Relaxed point defects in Mg4CdTe5 (P3m1)

Each is one defect in a periodic cell, named by the atoms that it adds and removes. Nearby atoms may have rearranged, and its site needn't be the most stable one. Unless it was free, the lattice is the bulk crystal's, which may come from another functional.

Y in place of one Cd atom (Cd7Mg32Te40Y, charge -1), relaxed in r2SCAN+rVV10:
80
Lattice="9.1393 0 0 4.5697 7.9149 0 0 0 37.2344" pbc="T T T"
Mg 4.595 0.074 0.002
Te 4.587 2.709 0.949
Te 9.163 2.701 0.928
Te 6.88 6.65 0.919
Te 11.453 6.667 0.934
Mg 4.555 2.648 3.721
Mg 9.128 2.642 3.704
Mg 6.843 6.594 3.698
Mg 11.413 6.607 3.708
Te 4.552 0.001 4.629
Te 9.13 0 4.628
Te 6.843 3.957 4.635
Te 11.404 3.965 4.633
Mg 0.019 0.005 7.417
Mg 4.591 0.005 7.419
Mg 2.305 3.965 7.42
Mg 6.877 3.96 7.425
Te 4.591 2.644 8.327
Te 9.166 2.642 8.325
Te 6.876 6.603 8.32
Te 11.448 6.602 8.331
Mg 4.55 2.576 11.127
Mg 9.133 2.576 11.123
Mg 6.84 6.541 11.114
Mg 11.411 6.528 11.132
Te 2.267 3.889 12.032
Te 6.841 3.895 11.985
Te 4.555 7.849 12.012
Te 9.121 7.845 12.01
Mg 6.892 3.879 14.791
Mg 4.595 7.836 14.828
Mg 9.161 7.818 14.825
Mg 2.311 3.882 14.858
Te 4.621 2.551 15.649
Te 9.16 2.56 15.698
Te 6.879 6.503 15.696
Te 11.454 6.528 15.697
Cd 4.628 2.474 18.5
Cd 9.105 2.47 18.567
Cd 6.824 6.397 18.558
Cd 11.401 6.469 18.579
Te 2.325 3.796 19.377
Te 4.581 7.762 19.533
Te 9.103 7.78 19.499
Te 6.863 3.798 19.615
Mg 2.418 3.833 22.18
Mg 9.111 7.737 22.333
Mg 4.523 7.72 22.374
Mg 6.857 3.739 22.494
Te 9.304 2.509 23.068
Te 11.383 6.403 23.092
Te 4.544 2.449 23.312
Te 6.834 6.417 23.27
Cd 6.899 0.728 25.135
Y 9.148 2.507 26.104
Cd 6.872 6.407 26.165
Cd 3.983 2.499 26.287
Te 11.247 4.491 26.902
Te 9.213 7.733 26.947
Te 6.589 3.739 27.101
Te 4.68 7.728 27.268
Mg 11.42 4.12 29.642
Mg 4.623 0.058 29.702
Mg 6.837 4.007 29.827
Mg 0.157 0.068 29.955
Te 4.511 2.705 30.682
Te 9.193 2.76 30.738
Te 6.995 6.614 30.823
Te 11.485 6.718 30.755
Mg 4.522 2.669 33.446
Mg 9.143 2.691 33.492
Mg 11.408 6.646 33.494
Mg 6.876 6.606 33.562
Te 9.141 0.038 34.441
Te 6.823 3.948 34.448
Te 4.566 0.054 34.478
Te 11.412 4.009 34.463
Mg 9.165 0.064 37.208
Mg 6.868 4.004 37.214
Mg 11.444 4.027 37.226

Y in place of one Cd atom (Cd7Mg32Te40Y, atomic moments summing to 0.5 μB), relaxed in r2SCAN+rVV10:
80
Lattice="9.1393 0 0 4.5697 7.9149 0 0 0 37.2344" pbc="T T T"
Te 4.567 2.645 0.9
Te 9.135 2.649 0.901
Te 6.852 6.604 0.905
Te 11.419 6.605 0.893
Mg 4.527 2.611 3.691
Mg 9.093 2.619 3.691
Mg 6.81 6.572 3.696
Mg 11.377 6.57 3.685
Te 6.804 3.932 4.607
Te 11.378 3.929 4.599
Te 9.092 7.886 4.604
Te 13.657 7.891 4.591
Mg 4.54 0.002 7.398
Mg 9.102 0.007 7.379
Mg 6.823 3.964 7.402
Mg 11.402 3.952 7.391
Te 4.547 2.639 8.317
Te 9.115 2.643 8.302
Te 6.815 6.612 8.3
Te 11.4 6.595 8.296
Mg 4.512 2.602 11.114
Mg 9.079 2.62 11.094
Mg 6.754 6.598 11.09
Mg 11.362 6.563 11.084
Te 11.364 3.93 12.004
Te 6.791 3.955 11.968
Te 9.065 7.862 11.981
Te 13.61 7.907 12.047
Mg 6.756 3.992 14.746
Mg 4.524 0.004 14.766
Mg 11.397 4.031 14.793
Mg 9.032 0.038 14.85
Te 4.521 2.639 15.623
Te 9.09 2.732 15.685
Te 6.776 6.64 15.687
Te 11.348 6.621 15.802
Cd 5.899 2.014 18.053
Cd 6.666 6.776 18.494
Y 9.019 2.767 18.685
Cd 11.123 6.171 18.676
Te 2.657 3.535 19.385
Te 4.477 0.007 19.5
Te 13.401 7.845 19.546
Te 6.725 4.262 19.785
Mg 2.387 3.906 22.154
Mg 4.645 0.027 22.291
Mg 9.139 0.003 22.322
Mg 6.901 4.067 22.54
Te 4.638 2.646 23.237
Te 9.216 2.668 23.158
Te 11.457 6.529 23.155
Te 6.9 6.738 23.259
Cd 9.162 2.647 25.998
Cd 11.405 6.558 25.985
Cd 4.56 2.619 26.05
Cd 6.838 6.643 26.08
Te 9.102 0.029 27.017
Te 6.877 3.98 26.996
Te 4.606 0 27.058
Te 2.301 3.961 27.055
Mg 4.607 0.033 29.844
Mg 9.158 0.044 29.809
Mg 2.313 3.992 29.843
Mg 6.888 3.999 29.792
Te 4.611 2.68 30.724
Te 9.163 2.679 30.725
Te 6.877 6.637 30.714
Te 11.463 6.631 30.74
Mg 4.556 2.634 33.515
Mg 9.116 2.631 33.518
Mg 6.831 6.59 33.507
Mg 11.407 6.587 33.528
Te 11.402 3.941 34.429
Te 6.831 3.953 34.432
Te 9.113 7.905 34.423
Te 13.687 7.906 34.435
Mg 4.56 0.007 37.216
Mg 9.136 0.008 37.228
Mg 6.847 3.966 37.225
Mg 11.419 3.963 37.222

Y in place of one Cd atom (Cd17Mg72Te90Y, charge +1), relaxed in r2SCAN+rVV10:
180
Lattice="13.709 0 0 6.8545 11.8723 0 0 0 37.2344" pbc="T T T"
Mg 0.01 0.007 0.021
Mg 4.579 0.002 0.028
Mg 9.15 0.002 0.03
Mg 2.293 3.962 0.017
Mg 6.865 3.962 0.032
Mg 11.437 3.96 0.017
Mg 4.584 7.921 0.031
Mg 9.148 7.92 0.024
Mg 13.718 7.921 0.031
Te 4.575 2.643 0.916
Te 9.153 2.643 0.918
Te 13.721 2.644 0.916
Te 6.866 6.6 0.924
Te 11.433 6.597 0.916
Te 16.006 6.599 0.916
Te 9.147 10.559 0.919
Te 13.72 10.56 0.925
Te 18.292 10.56 0.923
Mg 4.565 2.63 3.716
Mg 9.135 2.631 3.718
Mg 13.703 2.633 3.716
Mg 6.851 6.589 3.722
Mg 11.42 6.589 3.717
Mg 15.99 6.588 3.716
Mg 9.137 10.544 3.718
Mg 13.706 10.546 3.722
Mg 18.273 10.545 3.721
Te 2.28 3.949 4.615
Te 6.849 3.949 4.62
Te 11.42 3.951 4.619
Te 4.564 7.907 4.623
Te 9.136 7.907 4.623
Te 13.705 7.906 4.618
Te 6.851 11.866 4.611
Te 11.421 11.865 4.621
Te 15.99 11.866 4.624
Mg 0.009 0.006 7.404
Mg 4.578 0.006 7.414
Mg 9.15 0.006 7.417
Mg 2.295 3.961 7.41
Mg 6.867 3.964 7.415
Mg 11.435 3.962 7.413
Mg 4.579 7.921 7.416
Mg 9.149 7.921 7.416
Mg 13.72 7.922 7.413
Te 4.582 2.645 8.323
Te 9.151 2.644 8.325
Te 13.719 2.64 8.322
Te 6.865 6.602 8.326
Te 11.436 6.601 8.32
Te 16.003 6.599 8.322
Te 9.145 10.56 8.322
Te 13.718 10.559 8.324
Te 18.291 10.56 8.322
Mg 4.564 2.629 11.111
Mg 9.134 2.627 11.113
Mg 13.705 2.629 11.11
Mg 6.846 6.585 11.113
Mg 11.416 6.585 11.109
Mg 15.985 6.587 11.11
Mg 9.133 10.544 11.11
Mg 13.7 10.542 11.112
Mg 18.273 10.543 11.11
Te 2.28 3.949 12.028
Te 6.849 3.947 12.03
Te 11.42 3.947 12.027
Te 9.131 7.905 12.027
Te 13.7 7.904 12.03
Te 18.27 7.905 12.028
Te 6.849 11.863 12.027
Te 11.416 11.863 12.029
Te 15.987 11.86 12.027
Mg 0.015 0.003 14.81
Mg 4.58 0.003 14.813
Mg 9.152 0.006 14.812
Mg 2.298 3.966 14.811
Mg 6.864 3.96 14.814
Mg 11.435 3.963 14.811
Mg 4.584 7.919 14.812
Mg 9.151 7.919 14.811
Mg 13.719 7.919 14.813
Te 4.578 2.641 15.715
Te 9.151 2.645 15.713
Te 13.722 2.643 15.709
Te 6.868 6.599 15.712
Te 11.434 6.601 15.714
Te 16.006 6.604 15.714
Te 9.151 10.555 15.717
Te 13.721 10.557 15.711
Te 18.294 10.557 15.708
Cd 4.558 2.614 18.529
Cd 9.123 2.611 18.529
Cd 13.697 2.617 18.522
Cd 6.844 6.577 18.527
Cd 11.408 6.577 18.529
Cd 15.979 6.578 18.529
Cd 9.125 10.529 18.534
Cd 13.685 10.524 18.525
Cd 18.27 10.525 18.523
Te 2.276 3.94 19.542
Te 6.846 3.941 19.535
Te 11.416 3.938 19.538
Te 4.561 7.894 19.543
Te 9.13 7.897 19.549
Te 13.698 7.893 19.546
Te 15.983 11.844 19.524
Te 11.412 11.855 19.545
Te 20.554 11.859 19.548
Mg 2.34 3.985 22.306
Mg 6.879 3.955 22.308
Mg 11.421 3.98 22.303
Mg 4.594 7.916 22.317
Mg 9.15 7.918 22.325
Mg 13.717 7.923 22.321
Mg 6.873 11.856 22.314
Mg 11.443 11.869 22.319
Mg 15.998 11.854 22.294
Te 4.592 2.637 23.221
Te 9.168 2.62 23.195
Te 13.738 2.656 23.236
Te 6.872 6.588 23.215
Te 11.436 6.598 23.23
Te 16.007 6.608 23.224
Te 9.153 10.56 23.225
Te 13.719 10.552 23.238
Te 18.294 10.561 23.209
Cd 9.078 2.534 25.997
Cd 4.664 2.577 26.028
Cd 6.854 6.557 26.028
Cd 11.396 6.621 26.044
Cd 16.013 6.67 26.032
Cd 9.163 10.5 26.038
Cd 18.2 10.493 26.013
Cd 13.672 10.503 26.06
Y 13.768 2.67 26.196
Te 6.891 3.937 27.072
Te 2.469 4.037 27.132
Te 11.301 3.963 27.105
Te 4.602 7.902 27.075
Te 9.122 7.895 27.076
Te 13.7 7.875 27.078
Te 6.821 11.757 27.101
Te 11.41 11.848 27.078
Te 15.971 11.821 27.072
Mg 4.588 0 29.882
Mg 6.891 3.951 29.879
Mg 11.42 3.972 29.931
Mg 4.599 7.923 29.882
Mg 9.153 7.918 29.88
Mg 13.725 7.918 29.881
Mg 6.873 11.857 29.928
Mg 16.007 11.864 29.873
Mg 2.359 3.991 29.961
Te 13.742 2.653 30.712
Te 4.621 2.626 30.788
Te 9.161 2.619 30.775
Te 6.876 6.59 30.759
Te 11.44 6.608 30.77
Te 16.016 6.631 30.785
Te 9.163 10.553 30.769
Te 13.724 10.553 30.763
Te 18.291 10.558 30.77
Mg 13.714 2.633 33.548
Mg 4.581 2.624 33.591
Mg 9.14 2.618 33.58
Mg 6.856 6.581 33.564
Mg 11.42 6.588 33.576
Mg 15.996 6.601 33.59
Mg 9.138 10.544 33.575
Mg 13.706 10.54 33.568
Mg 18.276 10.543 33.577
Te 13.707 0.002 34.448
Te 2.284 3.95 34.442
Te 11.431 3.943 34.442
Te 6.863 3.947 34.466
Te 4.58 7.908 34.464
Te 9.135 7.906 34.457
Te 13.702 7.905 34.465
Te 11.423 11.857 34.462
Te 15.99 11.854 34.464

V in place of one Mg atom (Cd8Mg31Te40V, charge +1, atomic moments summing to 1.8 μB), relaxed in r2SCAN+rVV10:
80
Lattice="9.1393 0 0 4.5697 7.9149 0 0 0 37.2344" pbc="T T T"
Mg 0.015 0.012 0.049
Mg 4.581 0.004 -0.003
Mg 11.43 3.972 -0.003
Te 4.587 2.653 0.84
Te 9.155 2.66 0.878
Te 6.877 6.606 0.88
Te 11.435 6.607 0.873
Mg 4.561 2.63 3.674
Mg 9.129 2.632 3.703
Mg 6.848 6.585 3.704
Mg 11.41 6.584 3.699
Te 2.276 3.941 4.579
Te 6.837 3.942 4.58
Te 9.127 7.91 4.58
Te 13.694 7.901 4.578
Mg 0.017 0.015 7.391
Mg 4.587 0.017 7.393
Mg 2.303 3.972 7.392
Mg 6.87 3.972 7.393
Te 4.59 2.657 8.294
Te 9.16 2.657 8.292
Te 6.875 6.614 8.292
Te 11.444 6.614 8.292
Mg 4.556 2.625 11.091
Mg 9.126 2.625 11.091
Mg 6.841 6.582 11.091
Mg 11.411 6.582 11.09
Te 6.837 3.941 12.007
Te 11.408 3.942 12.007
Te 9.123 7.9 12.007
Te 13.692 7.899 12.007
Mg 0.016 0.015 14.792
Mg 4.587 0.018 14.791
Mg 2.304 3.972 14.791
Mg 6.869 3.972 14.791
Te 4.589 2.656 15.711
Te 9.159 2.658 15.696
Te 6.875 6.613 15.696
Te 11.442 6.612 15.7
Cd 4.53 2.603 18.522
Cd 9.101 2.612 18.502
Cd 6.821 6.56 18.503
Cd 11.38 6.56 18.507
Te 6.837 3.943 19.548
Te 13.688 7.899 19.524
Te 11.399 3.941 19.552
Te 9.117 7.892 19.554
Mg 0.022 0.02 22.274
Mg 4.588 0.016 22.315
Mg 2.299 3.975 22.312
Mg 6.882 3.981 22.308
Te 9.16 2.642 23.24
Te 4.595 2.663 23.195
Te 6.862 6.624 23.241
Te 11.461 6.623 23.226
Cd 4.542 2.61 25.975
Cd 9.103 2.644 26.027
Cd 6.848 6.532 26.028
Cd 11.372 6.55 26.008
Te 2.285 3.939 27.036
Te 9.129 7.91 27.027
Te 6.827 3.928 27.074
Te 4.566 7.908 27.173
Mg 4.577 0.108 29.777
Mg 2.367 3.92 29.786
Mg 6.881 3.964 29.827
V 13.682 7.888 29.829
Te 9.196 2.541 30.692
Te 11.466 6.629 30.695
Te 6.812 6.687 30.69
Te 4.624 2.68 30.779
Mg 4.566 2.631 33.586
Mg 9.135 2.598 33.559
Mg 6.823 6.604 33.558
Mg 11.428 6.594 33.577
Te 11.401 3.947 34.392
Te 6.861 3.956 34.386
Te 9.123 7.892 34.391
Te 13.692 7.898 34.452
Mg 6.876 3.974 37.227

V in place of one Mg atom (Cd8Mg31Te40V, charge -1, atomic moments summing to 3 μB), relaxed in r2SCAN+rVV10:
80
Lattice="9.1393 0 0 4.5697 7.9149 0 0 0 37.2344" pbc="T T T"
Mg 0.016 0.013 0.014
Mg 4.585 0.012 0.012
Mg 2.3 3.97 0.012
Mg 6.871 3.97 0.012
Te 4.588 2.653 0.919
Te 9.158 2.653 0.925
Te 6.873 6.61 0.925
Te 11.443 6.61 0.921
Mg 4.558 2.625 3.726
Mg 9.126 2.623 3.736
Mg 6.841 6.582 3.735
Mg 11.416 6.584 3.73
Te 6.837 3.94 4.622
Te 11.411 3.942 4.615
Te 9.126 7.901 4.614
Te 13.695 7.899 4.634
Mg 4.593 0.015 7.431
Mg 2.306 3.977 7.431
Mg 6.872 3.972 7.441
Mg 0.021 0.017 7.461
Te 4.587 2.654 8.321
Te 9.166 2.668 8.304
Te 6.889 6.612 8.304
Te 11.441 6.611 8.317
Mg 4.55 2.619 11.147
Mg 9.124 2.611 11.131
Mg 6.834 6.581 11.132
Mg 11.412 6.579 11.142
Te 13.69 7.893 11.917
Te 6.835 3.936 11.997
Te 11.402 3.938 12.024
Te 9.121 7.891 12.026
V 0.08 0.048 14.69
Mg 6.871 3.968 14.816
Mg 11.404 4.002 14.853
Mg 9.165 7.883 14.854
Te 11.528 6.66 15.643
Te 4.571 2.644 15.686
Te 9.127 2.632 15.658
Te 6.839 6.592 15.656
Cd 9.083 2.63 18.443
Cd 6.833 6.528 18.441
Cd 11.414 6.57 18.431
Cd 4.51 2.586 18.508
Te 6.809 3.922 19.535
Te 11.395 3.955 19.512
Te 4.572 7.907 19.476
Te 9.132 7.87 19.508
Mg 0.018 0.014 22.228
Mg 4.594 0.019 22.263
Mg 2.307 3.979 22.266
Mg 6.874 3.974 22.284
Te 9.167 2.649 23.188
Te 4.589 2.657 23.196
Te 6.875 6.622 23.188
Te 11.45 6.619 23.193
Cd 4.53 2.608 26
Cd 9.104 2.604 25.992
Cd 6.813 6.569 25.993
Cd 11.382 6.565 25.996
Te 6.838 3.945 27.034
Te 11.401 3.944 27.041
Te 9.116 7.899 27.042
Te 13.685 7.899 27.041
Mg 0.022 0.019 29.813
Mg 4.592 0.018 29.813
Mg 2.306 3.977 29.813
Mg 6.88 3.978 29.807
Te 4.595 2.661 30.738
Te 9.164 2.659 30.742
Te 6.879 6.617 30.742
Te 11.449 6.617 30.743
Mg 4.554 2.624 33.522
Mg 9.123 2.622 33.527
Mg 6.838 6.58 33.526
Mg 11.407 6.58 33.528
Te 6.836 3.939 34.448
Te 11.405 3.939 34.447
Te 9.119 7.899 34.447
Te 13.69 7.896 34.448

V in place of one Mg atom (Cd8Mg31Te40V, atomic moments summing to 2.5 μB), relaxed in r2SCAN+rVV10:
80
Lattice="9.1393 0 0 4.5697 7.9149 0 0 0 37.2344" pbc="T T T"
Te 4.583 2.652 0.861
Te 9.16 2.655 0.879
Te 6.875 6.613 0.879
Te 11.445 6.614 0.873
Mg 4.56 2.629 3.66
Mg 9.131 2.629 3.674
Mg 6.847 6.587 3.675
Mg 11.414 6.586 3.67
Te 6.84 3.944 4.589
Te 11.414 3.944 4.59
Te 9.128 7.906 4.59
Te 13.696 7.902 4.591
Mg 0.017 0.016 7.387
Mg 4.588 0.017 7.386
Mg 2.303 3.974 7.386
Mg 6.871 3.973 7.386
Te 4.59 2.657 8.302
Te 9.16 2.658 8.302
Te 6.875 6.615 8.302
Te 11.444 6.615 8.302
Mg 4.556 2.625 11.097
Mg 9.126 2.625 11.098
Mg 6.842 6.583 11.097
Mg 11.411 6.583 11.098
Te 6.837 3.942 12.012
Te 11.408 3.942 12.012
Te 9.123 7.9 12.012
Te 13.693 7.9 12.012
Mg 0.015 0.016 14.809
Mg 4.584 0.017 14.808
Mg 2.302 3.972 14.807
Mg 6.866 3.971 14.808
Te 4.586 2.655 15.714
Te 9.157 2.659 15.698
Te 6.872 6.612 15.7
Te 11.441 6.613 15.701
Cd 9.099 2.614 18.531
Cd 6.821 6.56 18.532
Cd 11.383 6.563 18.534
Cd 4.527 2.605 18.551
Te 13.69 7.9 19.529
Te 6.834 3.942 19.554
Te 11.397 3.944 19.556
Te 9.118 7.892 19.556
Mg 0.021 0.017 22.314
Mg 4.588 0.007 22.353
Mg 6.879 3.977 22.35
Mg 11.433 3.978 22.352
Te 9.16 2.642 23.235
Te 4.589 2.657 23.196
Te 6.864 6.62 23.234
Te 11.46 6.622 23.234
Cd 4.542 2.611 26.017
Cd 9.113 2.556 26.064
Cd 6.786 6.588 26.064
Cd 11.417 6.576 26.062
Te 6.841 3.938 27.004
Te 11.411 3.937 27.018
Te 9.125 7.903 27.012
Te 13.691 7.891 27.181
Mg 4.61 0.012 29.793
Mg 6.811 3.93 29.77
Mg 2.315 3.995 29.796
V 0.117 0.072 29.947
Te 4.558 2.634 30.734
Te 9.122 2.727 30.702
Te 6.911 6.537 30.697
Te 11.507 6.649 30.675
Mg 4.554 2.622 33.519
Mg 9.119 2.629 33.496
Mg 6.844 6.569 33.493
Mg 11.42 6.586 33.469
Te 6.836 3.938 34.417
Te 11.401 3.949 34.397
Te 4.561 7.9 34.402
Te 9.127 7.887 34.396
Mg 0.019 0.015 37.2
Mg 4.586 0.008 37.188
Mg 2.295 3.976 37.189
Mg 6.871 3.971 37.204

V in place of one Mg atom (Cd8Mg31Te40V, charge +3, atomic moments summing to 3.1 μB), relaxed in r2SCAN+rVV10:
80
Lattice="9.1393 0 0 4.5697 7.9149 0 0 0 37.2344" pbc="T T T"
Mg 2.321 3.987 0.001
Mg 6.852 3.995 0.017
Mg 4.595 7.902 0.02
Te 4.589 2.641 0.879
Te 6.882 6.618 0.928
Te 11.428 6.623 0.883
Te 9.16 2.656 1.042
Mg 4.563 2.52 3.632
Mg 11.34 6.637 3.638
V 9.169 2.66 3.72
Mg 6.837 6.582 3.689
Te 9.09 0.093 4.569
Te 6.902 3.86 4.57
Te 11.387 3.926 4.565
Te 9.087 7.869 4.651
Mg 4.596 0.019 7.442
Mg 9.165 0.053 7.419
Mg 2.303 3.971 7.427
Mg 6.907 3.961 7.422
Te 4.604 2.672 8.265
Te 9.18 2.667 8.33
Te 6.868 6.61 8.261
Te 11.468 6.616 8.263
Mg 4.555 2.628 11.058
Mg 9.125 2.62 11.119
Mg 6.832 6.574 11.056
Mg 11.417 6.573 11.057
Te 2.28 3.945 11.992
Te 6.836 3.946 11.993
Te 4.558 7.89 11.995
Te 9.128 7.898 11.956
Mg 4.615 0.036 14.731
Mg 0.046 0.034 14.762
Mg 2.336 3.998 14.76
Mg 6.897 3.997 14.761
Te 4.613 2.665 15.677
Te 9.184 2.673 15.677
Te 6.903 6.632 15.678
Te 11.463 6.633 15.677
Cd 4.501 2.577 18.459
Cd 9.07 2.58 18.457
Cd 6.787 6.539 18.46
Cd 11.352 6.539 18.459
Te 6.833 3.936 19.533
Te 11.405 3.937 19.532
Te 9.119 7.894 19.539
Te 13.688 7.893 19.533
Mg 0.033 0.034 22.335
Mg 4.604 0.034 22.338
Mg 2.319 3.992 22.334
Mg 6.888 3.991 22.335
Te 4.604 2.672 23.199
Te 9.175 2.673 23.194
Te 6.89 6.63 23.197
Te 11.459 6.63 23.199
Cd 4.49 2.577 26
Cd 9.063 2.584 25.996
Cd 6.782 6.543 25.997
Cd 11.341 6.541 26
Te 6.829 3.941 27.055
Te 11.401 3.941 27.062
Te 9.116 7.898 27.08
Te 13.685 7.897 27.054
Mg 0.023 0.023 29.874
Mg 4.597 0.029 29.906
Mg 2.314 3.987 29.883
Mg 6.874 3.986 29.876
Te 9.163 2.664 30.725
Te 6.874 6.62 30.747
Te 4.597 2.671 30.758
Te 11.456 6.62 30.757
Mg 9.112 2.617 33.521
Mg 4.547 2.625 33.566
Mg 6.814 6.567 33.552
Mg 11.407 6.573 33.565
Te 9.107 7.889 34.413
Te 6.846 3.93 34.471
Te 11.385 3.929 34.456
Te 13.685 7.913 34.472
Mg 4.574 0.01 37.186
